Relaxed structures: P6/mmm TiB2(0001) on Fd-3m ZrMo2(111)

3 cells of TiB2(0001) on 1 of ZrMo2(111), with [01-10] along [10-1]; the film is strained by +2.3% and +2.3% in the plane and −0.2% along its normal. The learned potential PET-MAD placed the film on the substrate, for up to three pairs of terminations. DFT then relaxed up to 6 Å on each side of the interface, with the rest of the substrate held and the rest of the film rigid, and the same atoms of each slab alone.

The interface (24 B, 12 Mo, 12 Ti and 6 Zr atoms), relaxed in r2SCAN+rVV10:
54
Lattice="5.3648 0 0 -2.6824 4.6461 0 0 0 38.4" pbc="T T F"
Mo 1.292 0.746 7.402
Mo 4.067 0.745 7.398
Mo 2.677 3.151 7.41
Zr -0.001 3.099 8.854
Mo 2.682 1.55 9.439
Zr 5.362 0.002 9.996
Mo -1.34 2.323 11.589
Mo 1.339 2.323 11.589
Mo -0.002 4.641 11.586
Zr 0 0 13.232
Mo -0.001 3.095 13.733
Zr 2.679 1.547 14.356
Mo -0.001 1.52 15.929
Mo -1.364 3.88 15.933
Mo 1.362 3.88 15.929
Zr 2.685 1.54 17.933
Zr -0.001 3.09 18.301
Mo 2.68 4.64 18.385
B 1.786 0.008 19.933
B 3.574 0.008 19.933
B 0.905 1.534 19.933
B 4.456 1.535 19.933
B 1.8 3.084 19.933
B 3.561 3.083 19.933
Ti 2.68 1.542 21.521
Ti -0.003 3.091 21.524
Ti 2.68 4.64 21.517
B 0.89 1.54 23.116
B 4.468 1.543 23.116
B 1.786 3.093 23.116
B 3.573 3.091 23.115
B -0.897 4.64 23.115
B 0.891 4.639 23.116
Ti 2.679 1.542 24.708
Ti -0.003 3.091 24.708
Ti 2.679 4.64 24.708
B 0.891 1.542 26.314
B 4.468 1.542 26.314
B 1.785 3.091 26.314
B 3.573 3.091 26.314
B -0.897 4.64 26.314
B 0.891 4.64 26.314
Ti 2.679 1.542 27.899
Ti -0.004 3.091 27.899
Ti 2.679 4.639 27.899
B 0.888 1.542 29.522
B 4.465 1.541 29.523
B 1.783 3.09 29.523
B 3.571 3.09 29.522
B -0.9 4.638 29.523
B 0.888 4.639 29.522
Ti 2.676 1.541 31.057
Ti -0.006 3.089 31.057
Ti 2.676 4.638 31.057

The strained slab of P6/mmm TiB2(0001) alone (24 B and 12 Ti atoms), relaxed in r2SCAN+rVV10:
36
Lattice="5.3648 0 0 -2.6824 4.6461 0 0 0 25.6" pbc="T T F"
B 3.572 0.001 7.257
B 0.889 1.55 7.257
B 4.459 1.538 7.257
B 1.777 3.086 7.257
B 3.572 3.098 7.257
B -0.906 4.635 7.257
Ti 2.674 1.544 8.729
Ti -0.008 3.092 8.729
Ti 2.674 4.641 8.729
B 0.886 1.543 10.367
B 4.463 1.544 10.367
B 1.781 3.093 10.367
B 3.568 3.092 10.367
B -0.902 4.642 10.367
B 0.886 4.64 10.367
Ti 2.674 1.544 11.962
Ti -0.008 3.092 11.962
Ti 2.674 4.641 11.962
B 0.886 1.544 13.568
B 4.463 1.544 13.568
B 1.78 3.092 13.568
B 3.568 3.092 13.568
B -0.902 4.641 13.568
B 0.886 4.641 13.568
Ti 2.674 1.543 15.153
Ti -0.009 3.092 15.153
Ti 2.674 4.641 15.153
B 0.883 1.543 16.776
B 4.46 1.542 16.777
B 1.778 3.091 16.777
B 3.566 3.092 16.776
B -0.905 4.64 16.777
B 0.883 4.64 16.776
Ti 2.671 1.542 18.311
Ti -0.011 3.091 18.311
Ti 2.671 4.64 18.311

The interface (24 B, 12 Mo, 12 Ti and 6 Zr atoms), relaxed in r2SCAN+rVV10:
54
Lattice="5.3648 0 0 -2.6824 4.6461 0 0 0 38.4" pbc="T T F"
Zr 2.689 1.557 7.205
Mo -2.678 4.645 7.679
Zr 0.008 3.098 8.144
Mo 1.349 0.776 9.744
Mo 4.027 0.776 9.748
Mo 2.687 3.094 9.746
Zr 0.002 3.099 11.377
Mo 2.683 1.549 11.904
Zr 0 0 12.457
Mo -1.322 2.324 14.085
Mo 1.335 2.33 14.086
Mo -0.007 4.629 14.082
Zr 2.684 4.639 15.76
Mo 0 3.088 16.424
Zr 2.686 1.537 16.498
Mo 0.86 1.562 18.633
Mo -1.715 3.138 18.626
Mo 0.93 4.579 18.632
B 1.816 0.003 20.104
B -0.878 1.542 20.103
B 2.707 1.545 20.088
B 0.025 3.093 20.14
B 1.819 3.087 20.103
B -2.658 4.642 20.136
Ti 0.921 1.545 21.696
Ti -1.764 3.092 21.694
Ti 0.919 4.643 21.696
B -0.868 1.544 23.296
B 2.708 1.545 23.298
B 0.026 3.094 23.3
B 1.814 3.093 23.296
B -2.657 4.643 23.299
B -0.869 4.641 23.297
Ti 0.92 1.545 24.886
Ti -1.763 3.094 24.886
Ti 0.92 4.642 24.886
B -0.868 1.545 26.492
B 2.708 1.545 26.492
B 0.026 3.094 26.492
B 1.814 3.094 26.492
B -2.657 4.642 26.492
B -0.868 4.642 26.492
Ti 0.919 1.545 28.077
Ti -1.763 3.093 28.077
Ti 0.919 4.642 28.077
B -0.871 1.544 29.7
B 2.706 1.544 29.701
B 0.023 3.093 29.701
B 1.811 3.093 29.7
B -2.659 4.641 29.701
B -0.871 4.642 29.7
Ti 0.917 1.544 31.235
Ti -1.766 3.092 31.235
Ti 0.917 4.641 31.235

The interface (24 B, 12 Mo, 12 Ti and 6 Zr atoms), relaxed in r2SCAN+rVV10:
54
Lattice="5.3648 0 0 -2.6824 4.6461 0 0 0 38.4" pbc="T T F"
Zr 2.689 1.557 6.989
Mo -2.678 4.645 7.462
Zr 0.008 3.098 7.928
Mo 1.349 0.776 9.527
Mo 4.027 0.776 9.531
Mo 2.687 3.094 9.529
Zr 0.002 3.099 11.161
Mo 2.683 1.549 11.687
Zr 0 0 12.24
Mo 2.683 0.001 13.879
Mo 1.344 2.32 13.875
Mo 4.022 2.32 13.879
Zr 2.682 4.643 15.516
Mo 0.004 3.091 16.041
Zr 2.685 1.543 16.644
Mo 0.004 1.528 18.204
Mo -1.348 3.869 18.196
Mo 1.355 3.868 18.204
Ti 2.682 1.54 20.165
Ti 0.002 3.087 20.499
Ti 2.682 4.637 20.479
B 1.795 0.002 21.973
B 3.571 0.001 21.973
B 0.908 1.538 21.973
B 4.459 1.538 21.973
B 1.796 3.077 21.973
B 3.57 3.076 21.973
Ti 2.684 1.538 23.588
Ti 0.001 3.087 23.594
Ti 2.682 4.637 23.591
B 0.895 1.539 25.176
B 4.471 1.539 25.176
B 1.789 3.087 25.176
B 3.577 3.087 25.176
B -0.893 4.636 25.176
B 0.895 4.636 25.176
Ti 2.683 1.539 26.782
Ti 0.001 3.087 26.782
Ti 2.683 4.636 26.782
B 0.894 1.538 28.376
B 4.471 1.538 28.377
B 1.788 3.087 28.377
B 3.577 3.087 28.376
B -0.894 4.636 28.377
B 0.894 4.636 28.376
Ti 2.681 1.536 30.005
Ti -0.001 3.085 30.005
Ti 2.681 4.634 30.005
B 0.892 1.536 31.453
B 4.469 1.538 31.455
B 1.786 3.087 31.455
B 3.575 3.085 31.453
B -0.896 4.635 31.455
B 0.892 4.633 31.453

The strained slab of P6/mmm TiB2(0001) alone (24 B and 12 Ti atoms), relaxed in r2SCAN+rVV10:
36
Lattice="5.3648 0 0 -2.6824 4.6461 0 0 0 25.6" pbc="T T F"
Ti 2.686 1.534 7.332
Ti 0.003 3.083 7.332
Ti 2.686 4.632 7.332
B 0.897 1.535 8.834
B 4.474 1.534 8.834
B 1.791 3.083 8.834
B 3.58 3.083 8.834
B -0.891 4.632 8.834
B 0.897 4.632 8.834
Ti 2.686 1.534 10.441
Ti 0.003 3.083 10.441
Ti 2.686 4.632 10.441
B 0.897 1.534 12.031
B 4.474 1.534 12.031
B 1.791 3.083 12.031
B 3.58 3.083 12.031
B -0.891 4.632 12.031
B 0.897 4.632 12.031
Ti 2.686 1.534 13.637
Ti 0.003 3.083 13.637
Ti 2.686 4.632 13.637
B 0.897 1.534 15.232
B 4.473 1.534 15.232
B 1.791 3.083 15.232
B 3.579 3.083 15.232
B -0.892 4.631 15.232
B 0.897 4.631 15.232
Ti 2.684 1.532 16.86
Ti 0.001 3.081 16.86
Ti 2.684 4.63 16.86
B 0.895 1.532 18.309
B 4.471 1.534 18.311
B 1.789 3.082 18.311
B 3.577 3.08 18.309
B -0.894 4.631 18.311
B 0.895 4.629 18.309
